Relaxed surfaces of Hf3AlC (Cmcm)

Miller indices refer to the conventional cell with roughly a = 3.4 Å, b = 11.5 Å, c = 9.0 Å. A slab's termination, or an adsorbate's site, needn't be the most stable one. Unless it was free, the lattice is the bulk crystal's, which may come from another functional.

A (011) slab with H added as an adsorbate (Al12C12HHf36), relaxed in r2SCAN with the first 34 atoms held:
61
Lattice="6.6978 0 0 0 14.5812 0 0 0 25.0367" pbc="T T F"
Hf 0 13.537 6.448
Hf 3.349 13.537 6.448
Hf 1.674 10.984 6.607
Hf 5.023 10.984 6.607
Hf 0 3.061 7.222
Hf 3.349 3.061 7.222
C 1.674 4.44 7.602
C 5.023 4.44 7.602
Al 1.674 8.233 7.681
Al 5.023 8.233 7.681
Al 1.674 0.819 7.759
Al 5.023 0.819 7.759
C 0 11.817 7.807
C 3.349 11.817 7.807
Hf 0 5.86 8.266
Hf 3.349 5.86 8.266
Hf 1.674 12.744 9.036
Hf 5.023 12.744 9.036
Hf 0 10.057 9.252
Hf 3.349 10.057 9.252
Hf 1.674 3.496 9.793
Hf 5.023 3.496 9.793
Hf 0 0.773 10.079
Hf 3.349 0.773 10.079
Hf 1.674 7.637 10.574
Hf 5.023 7.637 10.574
Al 0 5.37 11.173
Al 3.349 5.37 11.173
C 1.674 1.728 11.268
C 5.023 1.728 11.268
C 0 9.019 11.268
C 3.349 9.019 11.268
Al 0 12.668 11.364
Al 3.349 12.668 11.364
Hf 1.677 10.399 11.967
Hf 5.021 10.399 11.967
Hf 0 2.684 12.448
Hf 3.349 2.677 12.477
Hf 1.674 14.542 12.747
Hf 5.024 14.542 12.747
Hf 0 7.996 13.294
Hf 3.349 7.982 13.286
Hf 1.671 5.302 13.502
Hf 5.026 5.302 13.502
Hf 0 12.169 14.268
Hf 3.349 12.18 14.27
C 0 6.223 14.694
Al 1.643 2.638 14.784
Al 5.055 2.638 14.784
C 3.349 6.239 14.753
Al 1.691 9.805 14.852
Al 5.007 9.805 14.852
C 1.675 13.598 14.936
C 5.023 13.598 14.936
Hf 0 0.382 15.325
Hf 3.349 0.406 15.311
Hf 1.647 7.049 15.94
Hf 5.051 7.049 15.94
Hf 3.349 4.477 16.05
Hf 0 4.55 16.102
H 0 6.448 17.202

A (011) slab with H added as an adsorbate (Al12C12HHf36), relaxed in r2SCAN with the first 34 atoms held:
61
Lattice="6.6978 0 0 0 14.5812 0 0 0 25.0367" pbc="T T F"
Hf 0 13.537 6.448
Hf 3.349 13.537 6.448
Hf 1.674 10.984 6.607
Hf 5.023 10.984 6.607
Hf 0 3.061 7.222
Hf 3.349 3.061 7.222
C 1.674 4.44 7.602
C 5.023 4.44 7.602
Al 1.674 8.233 7.681
Al 5.023 8.233 7.681
Al 1.674 0.819 7.759
Al 5.023 0.819 7.759
C 0 11.817 7.807
C 3.349 11.817 7.807
Hf 0 5.86 8.266
Hf 3.349 5.86 8.266
Hf 1.674 12.744 9.036
Hf 5.023 12.744 9.036
Hf 0 10.057 9.252
Hf 3.349 10.057 9.252
Hf 1.674 3.496 9.793
Hf 5.023 3.496 9.793
Hf 0 0.773 10.079
Hf 3.349 0.773 10.079
Hf 1.674 7.637 10.574
Hf 5.023 7.637 10.574
Al 0 5.37 11.173
Al 3.349 5.37 11.173
C 1.674 1.728 11.268
C 5.023 1.728 11.268
C 0 9.019 11.268
C 3.349 9.019 11.268
Al 0 12.668 11.364
Al 3.349 12.668 11.364
Hf 1.674 10.398 11.963
Hf 5.023 10.396 11.963
Hf 0.003 2.684 12.457
Hf 3.346 2.684 12.456
Hf 1.674 14.542 12.753
Hf 5.023 14.55 12.753
Hf 0.013 7.975 13.296
Hf 3.336 7.975 13.295
Hf 1.675 5.281 13.502
Hf 5.023 5.285 13.511
Hf 3.35 12.176 14.266
Hf 6.697 12.176 14.266
C 3.35 6.211 14.746
C 6.697 6.21 14.746
Al 1.675 2.623 14.768
Al 5.023 2.607 14.758
Al 5.023 9.814 14.844
Al 1.675 9.817 14.86
C 1.674 13.588 14.944
C 5.024 13.595 14.934
Hf 0.002 0.386 15.326
Hf 3.347 0.385 15.327
Hf 1.674 7.084 15.889
Hf 5.024 7.051 15.91
Hf 3.358 4.456 16.067
Hf 6.688 4.455 16.066
H 1.673 5.327 17.02
